Relaxed structures: Pm-3m HfIr3(100) on Fm-3m TmN(100)

4 cells of HfIr3(100) on 5 of TmN(100), with [001] along [01-3]; the film is strained by −3.8% and −3.8% in the plane and +3.2% along its normal. The learned potential PET-MAD placed the film on the substrate, for up to three pairs of terminations. DFT then relaxed up to 6 Å on each side of the interface, with the rest of the substrate held and the rest of the film rigid, and the same atoms of each slab alone.

The interface (12 Hf, 36 Ir, 50 N and 50 Tm atoms), relaxed in r2SCAN+rVV10:
148
Lattice="3.3775 6.755 0 -6.755 3.3775 0 0 0 48" pbc="T T F"
Tm -1.689 1.687 6.72
Tm -5.066 5.064 6.72
Tm -1.689 5.064 6.72
Tm 1.689 5.064 6.72
Tm -1.689 8.442 6.72
N -3.381 3.375 6.772
N -0.003 3.375 6.772
N -3.381 6.753 6.772
N -0.003 6.753 6.772
N 3.374 6.753 6.772
N -1.692 1.689 9.122
Tm -6.754 3.377 9.141
Tm -3.376 3.377 9.141
Tm 0.001 3.377 9.141
N -5.069 5.067 9.122
N -1.692 5.067 9.122
N 1.686 5.067 9.122
Tm -3.376 6.754 9.141
Tm 0.001 6.754 9.141
N -1.692 8.444 9.122
N 0 0 11.633
Tm -1.689 1.689 11.633
N -3.377 3.377 11.633
N 0 3.378 11.633
Tm -5.066 5.066 11.633
Tm -1.689 5.066 11.633
Tm 1.689 5.066 11.633
N -3.377 6.755 11.633
N 0 6.755 11.633
Tm -1.689 8.444 11.633
Tm 0 0 14.021
N -1.689 1.689 14.021
Tm -3.377 3.377 14.021
Tm 0 3.378 14.021
N -5.066 5.066 14.021
N -1.689 5.066 14.021
N 1.689 5.066 14.021
Tm -3.377 6.755 14.021
Tm 0 6.755 14.021
N -1.689 8.444 14.021
N 0 0 16.409
Tm -1.689 1.689 16.409
N -3.377 3.377 16.409
N 0 3.378 16.409
Tm -5.066 5.066 16.409
Tm -1.689 5.066 16.409
Tm 1.689 5.066 16.409
N -3.377 6.755 16.409
N 0 6.755 16.409
Tm -1.689 8.444 16.409
Tm 0 0 18.797
N -1.689 1.689 18.797
Tm -3.377 3.377 18.797
Tm 0 3.378 18.797
N -5.066 5.066 18.797
N -1.689 5.066 18.797
N 1.689 5.066 18.797
Tm -3.377 6.755 18.797
Tm 0 6.755 18.797
N -1.689 8.444 18.797
N 0 0 21.186
Tm -1.689 1.689 21.186
N -3.377 3.377 21.186
N 0 3.378 21.186
Tm -5.066 5.066 21.186
Tm -1.689 5.066 21.186
Tm 1.689 5.066 21.186
N -3.377 6.755 21.186
N 0 6.755 21.186
Tm -1.689 8.444 21.186
Tm 0 0 23.574
N -1.689 1.689 23.574
Tm -3.377 3.377 23.574
Tm 0 3.378 23.574
N -5.066 5.066 23.574
N -1.689 5.066 23.574
N 1.689 5.066 23.574
Tm -3.377 6.755 23.574
Tm 0 6.755 23.574
N -1.689 8.444 23.574
Tm -5.066 5.066 25.945
N 0 6.755 25.942
Tm -1.694 1.691 25.96
N -3.374 3.369 25.959
N -0.004 3.385 25.959
Tm -1.683 5.063 25.96
Tm 1.692 5.072 25.96
N -3.369 6.759 25.959
N 3.37 6.751 25.959
Tm -1.691 8.438 25.96
N -5.066 5.066 28.184
Tm -0.029 0.021 28.316
N -1.73 1.686 28.277
Tm -3.399 3.348 28.316
Tm 0.022 3.406 28.317
N -1.647 5.067 28.275
N 1.687 5.107 28.275
Tm -3.348 6.733 28.317
Tm 0 6.754 28.309
N -1.687 8.401 28.276
Ir -1.937 1.417 30.551
Ir -1.439 5.335 30.553
Ir 1.42 5.313 30.553
Ir -1.416 8.192 30.553
Ir 0.192 2.839 31.004
Ir -6.218 3.564 31.003
Ir -3.565 3.909 31.004
Ir -3.911 6.562 31.004
Hf 0.001 6.751 32.589
Hf -1.685 3.374 32.852
Hf -3.374 8.44 32.852
Ir -0.897 0.876 33.006
Ir -4.255 2.475 33.006
Ir 0.884 4.272 33.006
Hf -5.064 5.062 33.019
Ir -2.477 5.87 33.007
Ir -2.58 1.683 34.966
Ir -0.024 2.515 35.001
Ir -5.894 3.347 35.001
Ir -3.349 4.232 35.002
Ir -0.793 5.064 34.966
Ir 1.69 5.956 34.967
Ir -4.234 6.778 35.002
Ir -1.685 7.547 34.966
Ir -0.842 0.841 37.049
Ir -4.219 2.53 37.049
Hf -1.687 3.374 37.018
Ir 0.847 4.219 37.049
Hf -5.065 5.062 37.018
Ir -2.531 5.907 37.049
Hf 0.001 6.751 37.018
Hf -3.376 8.44 37.018
Ir -2.528 1.682 39.063
Ir 0.006 2.529 39.063
Ir -5.905 3.371 39.063
Ir -3.371 4.218 39.063
Ir -0.839 5.06 39.063
Ir 1.695 5.907 39.063
Ir -4.217 6.748 39.063
Ir -1.682 7.595 39.063
Ir -0.839 0.838 41.038
Ir -4.217 2.527 41.038
Ir 0.849 4.215 41.038
Ir -2.528 5.904 41.038
Hf -1.686 3.373 41.083
Hf -5.063 5.061 41.083
Hf 0.003 6.75 41.083
Hf -3.375 8.439 41.083

The strained slab of Pm-3m HfIr3(100) alone (12 Hf and 36 Ir atoms), relaxed in r2SCAN+rVV10:
48
Lattice="3.3775 6.755 0 -6.755 3.3775 0 0 0 24" pbc="T T F"
Ir -1.811 1.547 6.835
Ir 0.497 3.065 6.835
Ir -3.5 6.613 6.835
Ir -1.191 8.131 6.835
Ir -6.081 3.634 6.993
Ir -3.355 3.899 6.993
Ir -1.015 5.323 6.993
Ir 1.711 5.587 6.993
Hf -1.612 3.243 8.894
Hf -5.081 5.204 8.895
Hf -0.015 6.893 8.895
Hf -3.301 8.309 8.894
Ir -0.813 0.717 9.073
Ir -4.268 2.638 9.073
Ir 0.798 4.327 9.073
Ir -2.502 5.783 9.073
Ir -2.543 1.694 11.039
Ir 0 2.507 11.039
Ir -4.232 6.761 11.039
Ir -1.688 7.574 11.039
Ir -5.891 3.361 11.064
Ir -3.367 4.231 11.065
Ir -0.825 5.05 11.064
Ir 1.699 5.92 11.065
Ir -0.838 0.838 13.114
Ir -4.216 2.527 13.114
Hf -1.684 3.371 13.082
Ir 0.85 4.216 13.114
Hf -5.061 5.059 13.082
Ir -2.527 5.904 13.114
Hf 0.005 6.748 13.082
Hf -3.373 8.437 13.082
Ir -2.525 1.679 15.127
Ir 0.01 2.526 15.128
Ir -5.902 3.368 15.127
Ir -3.368 4.215 15.128
Ir -0.836 5.057 15.127
Ir 1.699 5.904 15.128
Ir -4.213 6.745 15.127
Ir -1.679 7.593 15.128
Ir -0.836 0.835 17.103
Ir -4.213 2.524 17.103
Hf -1.683 3.37 17.147
Ir 0.853 4.213 17.103
Hf -5.06 5.059 17.147
Ir -2.525 5.901 17.103
Hf 0.006 6.747 17.147
Hf -3.371 8.436 17.147

The interface (12 Hf, 36 Ir, 50 N and 50 Tm atoms), relaxed in r2SCAN+rVV10:
148
Lattice="3.3775 6.755 0 -6.755 3.3775 0 0 0 48" pbc="T T F"
Tm -1.689 1.687 6.732
Tm -5.066 5.064 6.732
Tm -1.689 5.064 6.732
Tm 1.689 5.064 6.732
Tm -1.689 8.442 6.732
N -3.381 3.375 6.784
N -0.003 3.375 6.784
N -3.381 6.753 6.784
N -0.003 6.753 6.784
N 3.374 6.753 6.784
N -1.692 1.689 9.134
N -5.069 5.067 9.134
N -1.692 5.067 9.134
N 1.686 5.067 9.134
N -1.692 8.444 9.134
Tm -6.754 3.377 9.153
Tm -3.376 3.377 9.153
Tm 0.001 3.377 9.153
Tm -3.376 6.754 9.153
Tm 0.001 6.754 9.153
N 0 0 11.644
Tm -1.689 1.689 11.644
N -3.377 3.377 11.644
N 0 3.378 11.644
Tm -5.066 5.066 11.644
Tm -1.689 5.066 11.644
Tm 1.689 5.066 11.644
N -3.377 6.755 11.644
N 0 6.755 11.644
Tm -1.689 8.444 11.644
Tm 0 0 14.033
N -1.689 1.689 14.033
Tm -3.377 3.377 14.033
Tm 0 3.378 14.033
N -5.066 5.066 14.033
N -1.689 5.066 14.033
N 1.689 5.066 14.033
Tm -3.377 6.755 14.033
Tm 0 6.755 14.033
N -1.689 8.444 14.033
N 0 0 16.421
Tm -1.689 1.689 16.421
N -3.377 3.377 16.421
N 0 3.378 16.421
Tm -5.066 5.066 16.421
Tm -1.689 5.066 16.421
Tm 1.689 5.066 16.421
N -3.377 6.755 16.421
N 0 6.755 16.421
Tm -1.689 8.444 16.421
Tm 0 0 18.809
N -1.689 1.689 18.809
Tm -3.377 3.377 18.809
Tm 0 3.378 18.809
N -5.066 5.066 18.809
N -1.689 5.066 18.809
N 1.689 5.066 18.809
Tm -3.377 6.755 18.809
Tm 0 6.755 18.809
N -1.689 8.444 18.809
N 0 0 21.197
Tm -1.689 1.689 21.197
N -3.377 3.377 21.197
N 0 3.378 21.197
Tm -5.066 5.066 21.197
Tm -1.689 5.066 21.197
Tm 1.689 5.066 21.197
N -3.377 6.755 21.197
N 0 6.755 21.197
Tm -1.689 8.444 21.197
Tm 0 0 23.585
N -1.689 1.689 23.585
Tm -3.377 3.377 23.585
Tm 0 3.378 23.585
N -5.066 5.066 23.585
N -1.689 5.066 23.585
N 1.689 5.066 23.585
Tm -3.377 6.755 23.585
Tm 0 6.755 23.585
N -1.689 8.444 23.585
Tm -5.067 5.066 25.943
Tm -1.692 1.718 25.975
N -3.36 3.384 25.968
N -0.019 3.372 25.968
Tm -1.686 5.037 25.975
Tm 1.692 5.059 25.978
N 3.357 6.749 25.988
N -3.358 6.762 25.988
N 0 6.755 25.956
Tm -1.693 8.451 25.978
N -5.067 5.067 28.144
Tm -0.001 6.755 28.217
Tm 0.003 0.006 28.326
N 1.701 5.101 28.287
Tm -3.383 6.749 28.325
N -1.703 8.409 28.286
N -1.769 1.7 28.43
Tm 0.073 3.298 28.416
Tm -3.452 3.457 28.414
N -1.611 5.056 28.431
Ir 1.47 5.45 30.413
Ir -1.474 8.064 30.412
Hf -2.109 1.611 30.628
Hf -1.274 5.145 30.628
Ir 0.154 2.673 31.247
Ir -3.538 4.084 31.246
Hf -6.147 3.332 31.402
Hf -3.992 6.801 31.401
Ir -0.004 6.756 32.62
Ir -4.193 2.375 33.147
Ir -1.693 3.378 33.063
Ir 0.808 4.383 33.147
Ir -0.936 0.864 33.234
Ir -5.07 5.067 33.249
Ir -2.449 5.892 33.234
Ir -3.381 8.444 33.334
Hf -2.563 1.686 35.224
Ir -0.023 2.549 35.227
Hf -5.887 3.396 35.24
Ir -3.362 4.208 35.228
Hf -0.823 5.07 35.224
Hf -4.254 6.738 35.24
Ir 1.699 5.925 35.25
Ir -1.707 7.586 35.25
Ir -0.848 0.846 37.277
Ir -4.226 2.534 37.277
Ir -1.693 3.378 37.276
Ir 0.841 4.223 37.277
Ir -5.07 5.066 37.276
Ir -2.537 5.912 37.277
Ir -0.004 6.755 37.276
Ir -3.382 8.444 37.276
Hf -2.538 1.69 39.272
Ir -0.004 2.534 39.307
Hf -5.915 3.378 39.272
Ir -3.382 4.223 39.307
Hf -0.849 5.067 39.272
Ir 1.684 5.912 39.307
Hf -4.226 6.756 39.272
Ir -1.693 7.601 39.307
Ir -0.847 0.843 41.265
Ir -4.224 2.531 41.265
Ir -1.692 3.378 41.263
Ir 0.842 4.22 41.265
Ir -5.07 5.066 41.263
Ir -2.536 5.909 41.265
Ir -0.004 6.755 41.263
Ir -3.381 8.444 41.263

The strained slab of Pm-3m HfIr3(100) alone (12 Hf and 36 Ir atoms), relaxed in r2SCAN+rVV10:
48
Lattice="3.3775 6.755 0 -6.755 3.3775 0 0 0 24" pbc="T T F"
Hf -2.543 1.688 6.948
Ir -0.009 2.532 6.941
Hf -5.921 3.377 6.948
Ir -3.387 4.221 6.941
Hf -0.855 5.065 6.948
Ir 1.679 5.909 6.941
Hf -4.232 6.754 6.948
Ir -1.698 7.598 6.941
Ir -0.854 0.843 8.961
Ir -4.231 2.532 8.961
Ir -1.698 3.376 8.961
Ir 0.835 4.221 8.961
Ir -5.076 5.065 8.961
Ir -2.543 5.91 8.961
Ir -0.01 6.754 8.961
Ir -3.387 8.443 8.961
Hf -2.543 1.688 11.007
Ir -0.01 2.532 10.999
Hf -5.92 3.377 11.007
Ir -3.387 4.221 10.999
Hf -0.854 5.065 11.007
Ir 1.679 5.91 10.999
Hf -4.232 6.754 11.007
Ir -1.698 7.598 10.999
Ir -0.854 0.844 13.041
Ir -4.231 2.533 13.041
Ir -1.699 3.376 13.04
Ir 0.835 4.222 13.041
Ir -5.076 5.065 13.04
Ir -2.542 5.91 13.041
Ir -0.01 6.753 13.04
Ir -3.387 8.442 13.04
Hf -2.543 1.688 15.036
Hf -5.921 3.377 15.036
Hf -0.855 5.066 15.036
Hf -4.232 6.754 15.036
Ir -0.01 2.533 15.07
Ir -3.388 4.221 15.07
Ir 1.679 5.91 15.07
Ir -1.699 7.599 15.07
Ir -0.853 0.841 17.029
Ir -4.23 2.53 17.029
Ir -1.698 3.376 17.027
Ir 0.836 4.219 17.029
Ir -5.076 5.065 17.027
Ir -2.541 5.907 17.029
Ir -0.009 6.754 17.027
Ir -3.387 8.442 17.027
